Relaxed structures: P4/nmm LaOF(101) on Cmcm CaSO4(100)

3 cells of LaOF(101) on 2 of CaSO4(100), with [10-1] along [001]; the film is strained by +1.5% and −1.5% in the plane and +0.2% along its normal. The learned potential PET-MAD placed the film on the substrate, for up to three pairs of terminations. DFT then relaxed up to 6 Å on each side of the interface, with the rest of the substrate held and the rest of the film rigid, and the same atoms of each slab alone.

The interface (24 Ca, 36 F, 36 La, 132 O and 24 S atoms), relaxed in r2SCAN+rVV10:
252
Lattice="0 6.9712 0 -12.3604 0 0 0 0 53.76" pbc="T T F"
O -6.234 1.747 7.116
O -0.053 1.747 7.116
O -12.307 5.233 7.118
O -6.127 5.233 7.118
O -10.506 0.574 8.124
O -4.326 0.574 8.124
O -10.507 2.918 8.127
O -4.327 2.918 8.127
O -8.032 4.059 8.127
O -1.852 4.059 8.127
O -8.034 6.402 8.131
O -1.854 6.402 8.131
S -11.426 1.746 8.185
S -5.246 1.746 8.185
S -7.114 5.231 8.189
S -0.934 5.231 8.189
Ca -8.295 1.745 8.363
Ca -2.115 1.745 8.363
Ca -10.25 5.231 8.362
Ca -4.07 5.231 8.362
O -12.174 1.744 9.478
O -5.994 1.744 9.478
O -6.365 5.231 9.48
O -0.184 5.231 9.48
O -9.213 1.741 10.57
O -3.033 1.741 10.57
O -9.326 5.231 10.57
O -3.146 5.231 10.57
Ca -11.444 1.743 11.744
Ca -5.264 1.743 11.744
O -11.09 4.045 11.749
O -4.91 4.045 11.749
Ca -7.099 5.229 11.745
Ca -0.918 5.229 11.745
O -7.449 0.56 11.752
O -1.269 0.56 11.752
S -8.335 1.743 11.761
S -2.154 1.743 11.761
O -7.45 2.926 11.751
O -1.27 2.926 11.751
S -10.206 5.229 11.761
S -4.026 5.229 11.761
O -11.091 6.411 11.753
O -4.911 6.411 11.753
O -9.204 1.743 12.953
O -3.023 1.743 12.953
O -9.337 5.228 12.953
O -3.157 5.228 12.953
O -12.294 1.743 14.049
O -6.114 1.743 14.049
O -6.247 5.228 14.049
O -0.067 5.228 14.049
O -10.536 0.563 15.237
O -4.356 0.563 15.237
S -11.42 1.743 15.237
Ca -8.347 1.743 15.237
S -5.24 1.743 15.237
Ca -2.167 1.743 15.237
O -10.536 2.922 15.237
O -4.356 2.922 15.237
O -8.004 4.049 15.237
O -1.824 4.049 15.237
Ca -10.194 5.228 15.237
S -7.12 5.228 15.237
Ca -4.013 5.228 15.237
S -0.94 5.228 15.237
O -8.004 6.408 15.237
O -1.824 6.408 15.237
O -12.294 1.743 16.426
O -6.114 1.743 16.426
O -6.247 5.228 16.426
O -0.067 5.228 16.426
O -9.204 1.743 17.521
O -3.023 1.743 17.521
O -9.337 5.228 17.521
O -3.157 5.228 17.521
O -7.446 0.563 18.71
O -1.266 0.563 18.71
Ca -11.437 1.743 18.71
S -8.33 1.743 18.71
Ca -5.257 1.743 18.71
S -2.15 1.743 18.71
O -7.446 2.922 18.71
O -1.266 2.922 18.71
O -11.094 4.049 18.71
O -4.914 4.049 18.71
S -10.21 5.228 18.71
Ca -7.103 5.228 18.71
S -4.03 5.228 18.71
Ca -0.923 5.228 18.71
O -11.094 6.408 18.71
O -4.914 6.408 18.71
O -9.204 1.743 19.898
O -3.023 1.743 19.898
O -9.337 5.228 19.898
O -3.157 5.228 19.898
O -12.294 1.743 20.994
O -6.114 1.743 20.994
O -6.247 5.228 20.994
O -0.067 5.228 20.994
O -10.533 0.576 22.198
O -4.348 0.552 22.188
Ca -8.357 1.732 22.214
S -5.242 1.729 22.191
S -11.42 1.76 22.19
Ca -2.158 1.759 22.182
O -10.521 2.936 22.184
O -4.364 2.917 22.201
O -8.019 4.039 22.184
O -1.812 4.058 22.204
Ca -10.229 5.245 22.159
S -7.127 5.216 22.172
Ca -3.997 5.218 22.173
S -0.934 5.248 22.201
O -8.002 6.404 22.197
O -1.832 6.424 22.182
O -6.123 1.709 23.381
O -12.288 1.779 23.386
O -6.235 5.195 23.356
O -0.058 5.278 23.389
O -2.883 1.895 24.439
O -3.275 5.075 24.427
O -9.48 5.378 24.406
O -9.198 1.591 24.566
Ca -7.096 5.17 25.485
O -1.152 0.622 25.6
O -7.393 2.846 25.559
O -11.181 4.088 25.612
O -4.97 6.375 25.575
Ca -5.276 1.707 25.711
S -2.139 1.727 25.702
Ca -11.388 1.776 25.708
S -10.151 5.15 25.704
S -4.051 5.217 25.67
S -8.322 1.711 25.76
O -7.475 0.491 25.911
O -4.937 4.04 25.909
Ca -0.898 5.309 25.89
O -1.352 2.938 26.042
O -10.875 6.378 26.148
O -9.105 4.744 26.645
O -3.137 1.42 26.743
O -3.079 5.344 26.769
O -9.171 1.891 26.946
F -6.054 2.033 27.851
F -11.663 2.083 27.944
O -0.742 5.757 28.145
O -5.053 5.967 28.547
O -9.055 6.065 28.842
La -2.925 6.851 28.979
F -2.885 2.303 29.139
La -11.153 6.834 29.073
La -6.984 6.945 29.198
La -4.888 3.745 29.327
La -0.873 3.657 29.311
La -9.086 3.813 29.278
F -9.061 1.459 30.032
O -11.169 4.613 29.959
O -7.01 4.573 29.964
O -2.832 4.83 30.023
F -0.736 1.09 30.094
F -5.077 1.252 30.2
F -11.076 0.083 31.616
F -2.894 0.141 31.646
F -7.06 0.08 31.668
O -0.833 3.602 31.671
O -9.084 3.662 31.698
O -4.917 3.663 31.69
La -11.124 4.611 32.393
La -7.012 4.603 32.391
La -2.878 4.649 32.401
La -0.843 1.434 32.621
La -9.075 1.456 32.621
La -4.921 1.451 32.635
O -11.126 2.453 33.342
O -7.006 2.453 33.342
O -2.886 2.453 33.342
F -9.066 5.941 33.351
F -4.946 5.941 33.351
F -0.826 5.941 33.351
O -9.066 1.328 35.013
O -4.946 1.328 35.013
O -0.826 1.328 35.013
F -11.126 4.811 35.004
F -7.006 4.811 35.004
F -2.886 4.811 35.004
La -11.126 2.332 35.726
La -7.006 2.332 35.726
La -2.886 2.332 35.726
La -9.066 6.126 35.96
La -4.946 6.126 35.96
La -0.826 6.126 35.96
O -11.126 0.159 36.672
O -7.006 0.159 36.672
O -2.886 0.159 36.672
F -9.066 3.648 36.681
F -4.946 3.648 36.681
F -0.826 3.648 36.681
F -11.126 2.518 38.334
F -7.006 2.518 38.334
F -2.886 2.518 38.334
O -9.066 6.006 38.343
O -4.946 6.006 38.343
O -0.826 6.006 38.343
La -11.126 0.039 39.056
La -7.006 0.039 39.056
La -2.886 0.039 39.056
La -9.066 3.833 39.29
La -4.946 3.833 39.29
La -0.826 3.833 39.29
F -9.066 1.355 40.011
F -4.946 1.355 40.011
F -0.826 1.355 40.011
O -11.126 4.838 40.002
O -7.006 4.838 40.002
O -2.886 4.838 40.002
F -11.126 0.225 41.664
F -7.006 0.225 41.664
F -2.886 0.225 41.664
O -9.066 3.713 41.673
O -4.946 3.713 41.673
O -0.826 3.713 41.673
La -11.13 4.711 42.392
La -7.01 4.711 42.392
La -2.89 4.711 42.392
La -9.066 1.543 42.622
La -4.946 1.543 42.622
La -0.826 1.543 42.622
O -11.126 2.535 43.344
O -7.006 2.535 43.344
O -2.886 2.535 43.344
F -9.063 6.042 43.376
F -4.943 6.042 43.376
F -0.823 6.042 43.376
F -11.125 4.921 44.932
F -7.005 4.921 44.932
F -2.885 4.921 44.932
O -9.065 1.425 44.974
O -4.945 1.425 44.974
O -0.825 1.425 44.974
La -11.127 2.422 45.713
La -7.007 2.422 45.713
La -2.887 2.422 45.713
La -9.063 6.268 45.935
La -4.943 6.268 45.935
La -0.822 6.268 45.935
O -11.126 0.253 46.604
O -7.006 0.253 46.604
O -2.886 0.253 46.604
F -9.062 3.8 46.595
F -4.942 3.8 46.595
F -0.822 3.8 46.595

The strained slab of P4/nmm LaOF(101) alone (36 F, 36 La and 36 O atoms), relaxed in r2SCAN+rVV10:
108
Lattice="0 6.9712 0 -12.3604 0 0 0 0 32" pbc="T T F"
F -11.095 2.426 6.915
F -6.975 2.426 6.915
F -2.855 2.426 6.915
O -9.035 6.003 6.926
O -4.915 6.003 6.926
O -0.795 6.003 6.926
La -11.096 6.952 7.59
La -6.976 6.952 7.59
La -2.856 6.952 7.59
La -9.036 3.816 7.8
La -4.916 3.816 7.8
La -0.796 3.816 7.8
O -11.096 4.81 8.525
O -6.976 4.81 8.525
O -2.856 4.81 8.525
F -9.035 1.326 8.575
F -4.915 1.326 8.575
F -0.795 1.326 8.575
F -11.095 0.201 10.129
F -6.975 0.201 10.129
F -2.855 0.201 10.129
O -9.036 3.707 10.167
O -4.916 3.707 10.167
O -0.795 3.707 10.167
La -11.096 4.704 10.893
La -6.976 4.704 10.893
La -2.856 4.704 10.893
La -9.036 1.526 11.117
La -4.916 1.526 11.117
La -0.795 1.526 11.117
O -11.096 2.531 11.835
O -6.976 2.531 11.835
O -2.855 2.531 11.835
F -9.036 6.02 11.845
F -4.916 6.02 11.845
F -0.796 6.02 11.845
O -9.036 1.407 13.507
O -4.915 1.407 13.507
O -0.795 1.407 13.507
F -11.096 4.89 13.498
F -6.976 4.89 13.498
F -2.856 4.89 13.498
La -11.096 2.411 14.22
La -6.976 2.411 14.22
La -2.856 2.411 14.22
La -9.036 6.205 14.454
La -4.916 6.205 14.454
La -0.796 6.205 14.454
O -11.096 0.238 15.165
O -6.976 0.238 15.165
O -2.855 0.238 15.165
F -9.036 3.727 15.175
F -4.916 3.727 15.175
F -0.796 3.727 15.175
F -11.096 2.597 16.828
F -6.976 2.597 16.828
F -2.856 2.597 16.828
O -9.036 6.085 16.837
O -4.915 6.085 16.837
O -0.795 6.085 16.837
La -11.096 0.118 17.55
La -6.976 0.118 17.55
La -2.856 0.118 17.55
La -9.036 3.912 17.784
La -4.916 3.912 17.784
La -0.796 3.912 17.784
F -9.036 1.434 18.505
F -4.916 1.434 18.505
F -0.796 1.434 18.505
O -11.096 4.916 18.495
O -6.976 4.916 18.495
O -2.855 4.916 18.495
F -11.096 0.303 20.158
F -6.976 0.303 20.158
F -2.856 0.303 20.158
O -9.036 3.792 20.167
O -4.915 3.792 20.167
O -0.795 3.792 20.167
La -11.1 4.79 20.886
La -6.979 4.79 20.886
La -2.859 4.79 20.886
La -9.036 1.622 21.116
La -4.916 1.622 21.116
La -0.796 1.622 21.116
O -11.096 2.614 21.838
O -6.976 2.614 21.838
O -2.856 2.614 21.838
F -9.033 6.12 21.87
F -4.913 6.12 21.87
F -0.793 6.12 21.87
F -11.095 5 23.425
F -6.975 5 23.425
F -2.855 5 23.425
O -9.035 1.504 23.468
O -4.915 1.504 23.468
O -0.795 1.504 23.468
La -11.097 2.501 24.207
La -6.977 2.501 24.207
La -2.857 2.501 24.207
La -9.033 6.347 24.429
La -4.912 6.347 24.429
La -0.792 6.347 24.429
O -11.096 0.331 25.098
O -6.976 0.331 25.098
O -2.856 0.331 25.098
F -9.032 3.878 25.089
F -4.912 3.878 25.089
F -0.791 3.878 25.089
